Relaxed structures: Cmcm NaAlF4(010) on Immm Rb2PtS2(001)

4 cells of NaAlF4(010) on 3 of Rb2PtS2(001), with [100] along [010]; the film is strained by +4.7% and +0.7% in the plane and −1.6% along its normal. The learned potential PET-MAD placed the film on the substrate, for up to three pairs of terminations. DFT then relaxed up to 6 Å on each side of the interface, with the rest of the substrate held and the rest of the film rigid, and the same atoms of each slab alone.

The interface (24 Al, 96 F, 24 Na, 15 Pt, 30 Rb and 30 S atoms), relaxed in r2SCAN+rVV10:
219
Lattice="0 7.2623 0 -10.9245 0 0 0 0 57.6" pbc="T T F"
Rb -9.104 3.635 6.502
Rb -5.463 3.635 6.502
Rb -1.821 3.635 6.502
Pt -9.11 0.001 8.164
Pt -5.469 0.001 8.164
Pt -1.827 0.001 8.164
S -7.288 1.522 8.163
S -3.646 1.522 8.163
S -0.005 1.522 8.163
S -7.291 5.741 8.163
S -3.649 5.741 8.163
S -0.008 5.741 8.163
Rb -9.111 3.631 10.12
Rb -5.469 3.631 10.12
Rb -1.827 3.631 10.12
Rb -10.923 7.261 11.198
Rb -7.282 7.261 11.198
Rb -3.64 7.261 11.198
S -9.104 2.104 13.098
S -5.462 2.104 13.098
S -1.821 2.104 13.098
Pt -7.283 3.631 13.098
Pt -3.642 3.631 13.098
Pt 0 3.631 13.098
S -9.104 5.158 13.098
S -5.462 5.158 13.098
S -1.821 5.158 13.098
Rb -7.283 0 14.975
Rb -3.642 0 14.975
Rb 0 0 14.975
Rb -9.104 3.631 16.116
Rb -5.462 3.631 16.116
Rb -1.821 3.631 16.116
Pt -9.104 0 17.994
Pt -5.462 0 17.994
Pt -1.821 0 17.994
S -7.283 1.527 17.994
S -3.642 1.527 17.994
S 0 1.527 17.994
S -7.283 5.736 17.994
S -3.642 5.736 17.994
S 0 5.736 17.994
Rb -9.104 3.631 19.871
Rb -5.462 3.631 19.871
Rb -1.821 3.631 19.871
Rb -7.283 0 21.012
Rb -3.642 0 21.012
Rb 0 0 21.012
S -9.104 2.104 22.89
S -5.462 2.104 22.89
S -1.821 2.104 22.89
Pt -7.283 3.631 22.89
Pt -3.642 3.631 22.89
Pt 0 3.631 22.89
S -9.104 5.158 22.89
S -5.462 5.158 22.89
S -1.821 5.158 22.89
Rb -0.007 0.005 24.703
Rb -7.285 0.004 24.781
Rb -3.64 0.004 24.838
Rb -9.1 3.637 25.869
Rb -5.454 3.637 25.927
Rb -1.857 3.637 25.892
S -0.009 1.525 27.64
S -0.009 5.76 27.636
Pt -9.126 0.012 27.717
Pt -1.821 0.011 27.791
S -7.295 1.533 27.806
S -7.295 5.753 27.803
Pt -5.47 0.012 27.892
S -3.647 1.532 27.934
S -3.648 5.753 27.931
Rb -9.16 3.648 29.514
Rb -1.656 3.648 29.518
Rb -5.56 3.649 29.611
Na -7.676 0.019 30.297
Na -3.288 0.015 30.539
F -7.28 2.024 31.591
F -10.274 2.174 31.648
F -10.273 5.142 31.647
F -7.279 5.292 31.591
F -1.919 5.409 31.65
F -1.92 1.906 31.653
F -4.721 1.958 31.669
F -4.721 5.359 31.667
Na -3.284 3.658 32.498
Na -8.771 3.66 32.603
F -6.101 0.028 32.792
F -0.485 0.027 32.818
Al -6.032 1.842 32.829
Al -0.601 1.84 32.812
Al -6.031 5.476 32.829
Al -0.601 5.477 32.81
F -6.009 3.659 33.112
F -0.773 3.659 33.166
F -1.974 1.723 34.116
F -7.438 1.824 34.081
F -4.697 1.775 34.125
F -10.135 1.856 34.105
F -10.134 5.463 34.104
F -7.437 5.494 34.081
F -4.698 5.543 34.124
F -1.974 5.596 34.115
F -3.309 3.658 35.148
F -8.758 3.659 35.213
F -8.784 0.028 35.293
F -3.351 0.027 35.366
Al -8.786 1.824 35.353
Al -3.318 1.814 35.355
Al -8.786 5.493 35.353
Al -3.318 5.503 35.355
F -10.047 1.843 36.605
F -7.52 1.843 36.608
F -4.585 1.843 36.605
F -2.057 1.843 36.608
F -10.047 5.474 36.605
F -7.52 5.474 36.608
F -4.585 5.474 36.605
F -2.057 5.474 36.608
Na -6.051 0.027 36.921
Na -0.589 0.027 36.921
Na -6.051 3.658 36.921
Na -0.589 3.658 36.921
Na -8.783 1.842 38.57
Na -3.321 1.842 38.57
Na -8.783 5.473 38.57
Na -3.321 5.473 38.57
F -10.251 0.025 38.884
F -7.318 0.028 38.887
F -4.788 0.025 38.884
F -1.855 0.028 38.887
F -10.251 3.656 38.884
F -7.318 3.659 38.887
F -4.788 3.656 38.884
F -1.855 3.659 38.887
Al -6.051 0.026 40.141
Al -0.589 0.026 40.141
Al -6.051 3.657 40.141
Al -0.589 3.657 40.141
F -6.052 1.842 40.229
F -0.589 1.842 40.229
F -6.052 5.473 40.229
F -0.589 5.473 40.229
F -10.147 0.029 41.376
F -7.415 0.024 41.379
F -4.685 0.029 41.376
F -1.953 0.024 41.379
F -10.147 3.66 41.376
F -7.415 3.655 41.379
F -4.685 3.66 41.376
F -1.953 3.655 41.379
F -8.783 1.843 42.526
F -3.321 1.843 42.526
F -8.783 5.474 42.526
F -3.321 5.474 42.526
Al -8.782 0.027 42.613
Al -3.32 0.027 42.613
Al -8.782 3.658 42.613
Al -3.32 3.658 42.613
F -10.047 0.027 43.868
F -7.52 0.028 43.87
F -4.585 0.027 43.868
F -2.057 0.028 43.87
F -10.047 3.658 43.868
F -7.52 3.659 43.87
F -4.585 3.658 43.868
F -2.057 3.659 43.87
Na -6.051 1.843 44.184
Na -0.589 1.843 44.184
Na -6.051 5.474 44.184
Na -0.589 5.474 44.184
Na -8.783 0.027 45.832
Na -3.321 0.027 45.832
Na -8.783 3.658 45.832
Na -3.321 3.658 45.832
F -10.251 1.84 46.146
F -7.318 1.843 46.149
F -4.788 1.84 46.146
F -1.855 1.843 46.149
F -10.251 5.471 46.146
F -7.318 5.474 46.149
F -4.788 5.471 46.146
F -1.855 5.474 46.149
Al -6.051 1.842 47.402
Al -0.589 1.842 47.402
Al -6.051 5.473 47.402
Al -0.589 5.473 47.402
F -6.053 0.026 47.494
F -0.59 0.026 47.494
F -6.053 3.658 47.494
F -0.59 3.658 47.494
F -10.147 1.843 48.643
F -7.415 1.842 48.648
F -4.685 1.843 48.643
F -1.952 1.842 48.648
F -10.147 5.474 48.643
F -7.415 5.473 48.648
F -4.685 5.474 48.643
F -1.952 5.473 48.648
F -8.784 0.026 49.806
F -3.322 0.026 49.806
F -8.784 3.657 49.806
F -3.322 3.657 49.806
Al -8.783 1.841 49.928
Al -3.321 1.841 49.928
Al -8.783 5.472 49.928
Al -3.321 5.472 49.928
Na -6.051 0.027 51.063
Na -0.589 0.027 51.063
F -10.089 1.841 51.115
F -7.479 1.841 51.119
F -4.626 1.841 51.115
F -2.017 1.841 51.119
Na -6.051 3.658 51.063
Na -0.589 3.658 51.063
F -10.089 5.472 51.115
F -7.479 5.472 51.119
F -4.626 5.472 51.115
F -2.017 5.472 51.119

The strained slab of Cmcm NaAlF4(010) alone (24 Al, 96 F and 24 Na atoms), relaxed in r2SCAN+rVV10:
144
Lattice="0 7.2623 0 -10.9245 0 0 0 0 33.6" pbc="T T F"
Na -8.77 0.036 7.115
Na -3.307 0.036 7.115
F -10.198 1.851 7.059
F -7.344 1.851 7.062
F -4.735 1.851 7.059
F -1.882 1.851 7.063
Na -8.77 3.667 7.114
Na -3.307 3.667 7.115
F -10.198 5.481 7.058
F -7.344 5.481 7.062
F -4.736 5.481 7.059
F -1.882 5.481 7.063
Al -6.039 1.85 8.249
Al -0.576 1.85 8.249
Al -6.039 5.481 8.249
Al -0.576 5.481 8.249
F -6.039 0.035 8.373
F -0.579 0.035 8.373
F -6.04 3.666 8.37
F -0.578 3.666 8.37
F -10.133 1.851 9.53
F -7.403 1.852 9.535
F -4.67 1.85 9.529
F -1.941 1.851 9.534
F -10.133 5.481 9.53
F -7.403 5.482 9.535
F -4.67 5.482 9.529
F -1.942 5.483 9.534
F -8.77 0.035 10.684
F -3.309 0.035 10.684
F -8.771 3.667 10.683
F -3.308 3.667 10.682
Al -8.769 1.851 10.775
Al -3.307 1.851 10.775
Al -8.769 5.482 10.775
Al -3.307 5.482 10.775
F -10.035 1.85 12.028
F -7.507 1.851 12.031
F -4.573 1.85 12.028
F -2.045 1.851 12.031
F -10.035 5.481 12.028
F -7.507 5.482 12.031
F -4.573 5.481 12.028
F -2.045 5.482 12.031
Na -6.039 0.035 12.344
Na -0.577 0.035 12.344
Na -6.039 3.666 12.344
Na -0.577 3.666 12.344
Na -8.771 1.849 13.993
Na -3.309 1.849 13.993
Na -8.771 5.481 13.993
Na -3.309 5.481 13.993
F -10.238 0.032 14.307
F -7.305 0.035 14.31
F -4.776 0.032 14.307
F -1.843 0.035 14.31
F -10.238 3.663 14.307
F -7.305 3.666 14.31
F -4.776 3.663 14.307
F -1.843 3.666 14.31
Al -6.039 0.033 15.563
Al -0.577 0.033 15.563
Al -6.039 3.664 15.563
Al -0.577 3.664 15.563
F -6.039 1.849 15.652
F -0.577 1.849 15.652
F -6.039 5.48 15.652
F -0.577 5.48 15.652
F -10.135 0.036 16.798
F -7.403 0.031 16.802
F -4.672 0.036 16.798
F -1.94 0.031 16.802
F -10.135 3.668 16.798
F -7.403 3.663 16.802
F -4.672 3.668 16.798
F -1.94 3.663 16.802
F -8.771 1.85 17.949
F -3.308 1.85 17.949
F -8.771 5.481 17.949
F -3.308 5.481 17.949
Al -8.77 0.034 18.036
Al -3.308 0.034 18.036
Al -8.77 3.666 18.036
Al -3.308 3.666 18.036
F -10.035 0.035 19.29
F -7.507 0.035 19.293
F -4.573 0.035 19.29
F -2.045 0.035 19.293
F -10.035 3.666 19.29
F -7.507 3.666 19.293
F -4.573 3.666 19.29
F -2.045 3.666 19.293
Na -6.039 1.85 19.606
Na -0.577 1.85 19.606
Na -6.039 5.481 19.606
Na -0.577 5.481 19.606
Na -8.771 0.034 21.255
Na -3.309 0.034 21.255
Na -8.771 3.665 21.255
Na -3.309 3.665 21.255
F -10.238 1.847 21.569
F -4.776 1.847 21.569
F -7.305 1.85 21.572
F -1.843 1.85 21.572
F -10.238 5.479 21.569
F -7.305 5.482 21.572
F -4.776 5.479 21.569
F -1.843 5.482 21.572
Al -6.039 1.849 22.825
Al -0.577 1.849 22.825
Al -6.039 5.48 22.825
Al -0.577 5.48 22.825
F -6.04 0.034 22.916
F -0.578 0.034 22.916
F -6.04 3.665 22.916
F -0.578 3.665 22.916
F -7.402 1.849 24.071
F -1.94 1.849 24.071
F -10.135 1.85 24.065
F -4.672 1.85 24.065
F -10.135 5.481 24.065
F -7.402 5.48 24.071
F -4.672 5.481 24.065
F -1.94 5.48 24.071
F -8.772 0.033 25.229
F -3.31 0.033 25.229
F -8.772 3.664 25.229
F -3.31 3.664 25.229
Al -8.77 1.848 25.351
Al -3.308 1.848 25.351
Al -8.77 5.479 25.351
Al -3.308 5.479 25.351
Na -6.039 0.034 26.485
Na -0.577 0.034 26.485
F -10.076 1.848 26.537
F -7.467 1.849 26.542
F -4.614 1.848 26.537
F -2.005 1.849 26.542
Na -6.039 3.665 26.485
Na -0.577 3.665 26.485
F -10.076 5.479 26.537
F -7.467 5.48 26.542
F -4.614 5.479 26.537
F -2.005 5.48 26.542
